Relaxed crystal structures

CaAu3Sn2 (C2/m), relaxed in r2SCAN:
{"group": "C2/m", "cell": {"a": 17.119, "b": 4.679, "c": 6.871, "beta": 105.42}, "sites": [["Ca", "4i", 0.1208, 0, 0.1637], ["Au", "4i", 0.0674, 0, 0.6842], ["Au", "4i", 0.3083, 0, 0.0699], ["Au", "4i", 0.3627, 0, 0.5032], ["Sn", "4i", 0.2299, 0, 0.675], ["Sn", "4i", 0.4874, 0, 0.2094]]}

Ca3SnTe4 (P4/mmm), relaxed in r2SCANh:
{"group": "P4/mmm", "cell": {"a": 4.51, "c": 12.815}, "sites": [["Ca", "1a", 0, 0, 0], ["Ca", "2h", 0.5, 0.5, 0.2498], ["Sn", "1b", 0, 0, 0.5], ["Te", "1c", 0.5, 0.5, 0], ["Te", "1d", 0.5, 0.5, 0.5], ["Te", "2g", 0, 0, 0.2499]]}

Ca3SnTe4 (R-3m), relaxed in r2SCANh:
{"group": "R-3m", "cell": {"a": 4.512, "c": 44.452}, "sites": [["Sn", "3a", 0, 0, 0], ["Ca", "3b", 0, 0, 0.5], ["Ca", "6c", 0, 0, 0.2495], ["Te", "6c", 0, 0, 0.1252], ["Te", "6c", 0, 0, 0.3754]]}
